Relaxed crystal structures

ErW7Ir2 (P4/mmm), relaxed in r2SCAN:
{"group": "P4/mmm", "cell": {"a": 3.139, "c": 16.837}, "sites": [["Er", "1a", 0, 0, 0], ["Ir", "2h", 0.5, 0.5, 0.1273], ["W", "2g", 0, 0, 0.2172], ["W", "2h", 0.5, 0.5, 0.3114], ["W", "2g", 0, 0, 0.4055], ["W", "1d", 0.5, 0.5, 0.5]]}

ErNi4Ir (P6/mmm), relaxed in r2SCAN:
{"group": "P6/mmm", "cell": {"a": 4.996, "c": 11.721}, "sites": [["Ir", "3f", 0.5, 0, 0], ["Er", "2e", 0, 0, 0.1653], ["Ni", "4h", "1/3", "2/3", 0.1757], ["Ni", "6i", 0.5, 0, 0.3384], ["Er", "1b", 0, 0, 0.5], ["Ni", "2d", "1/3", "2/3", 0.5]]}
